Relaxed structures from a DFT study of the gas-phase protolysis WH2Cp2 + N2H4 → WH2(NH2NH)Cp + CpH

They can include metastable forms and fragments. Learned potentials proposed many of the starting structures.

A free molecule (5 C, 10 H, 2 N and 1 W atoms, singlet), relaxed in ωB97X-D3(BJ):
18
pbc="F F F"
W 0.171 0.528 0.135
C -1.291 -0.988 -0.405
H -2.208 -1.205 0.141
C -0.031 -1.693 -0.284
H 0.21 -2.464 0.447
C 0.83 -1.247 -1.323
H 1.861 -1.565 -1.468
C 0.172 -0.249 -2.067
H 0.598 0.305 -2.9
C -1.144 -0.065 -1.519
H -1.915 0.587 -1.928
H 0.546 1.88 -0.851
H 1.846 0.229 0.273
N -0.013 1.805 1.587
H 0.288 2.649 2.05
N 0.028 0.603 2.344
H -0.815 0.427 2.876
H 0.867 0.461 2.893

The products' complex (10 C, 16 H, 2 N and 1 W atoms, singlet), relaxed in ωB97X-D3(BJ):
29
pbc="F F F"
W 0.55 0.031 -0.487
C -1.339 -0.259 0.716
H -2.113 -0.779 0.146
C -0.241 -1.002 1.319
H -0.14 -2.09 1.289
C 0.015 -0.35 2.632
H 0.826 -0.652 3.301
C -0.87 0.634 2.875
H -0.891 1.264 3.77
C -1.849 0.767 1.723
H -2.877 0.526 2.05
C 1.435 -0.581 -2.565
H 2.322 -0.116 -2.987
C 1.409 -1.736 -1.733
H 2.276 -2.3 -1.397
C 0.051 -2.023 -1.424
H -0.304 -2.852 -0.817
C -0.768 -1.044 -2.068
H -1.852 -0.986 -2.04
C 0.092 -0.154 -2.763
H -0.222 0.724 -3.325
H 1.936 -0.49 0.365
H 1.949 0.927 -0.931
N 0.619 1.838 0.623
H 0.084 1.94 1.478
H 1.513 2.306 0.675
N -0.144 2.05 -0.557
H 0.438 2.617 -1.167
H -1.905 1.79 1.301
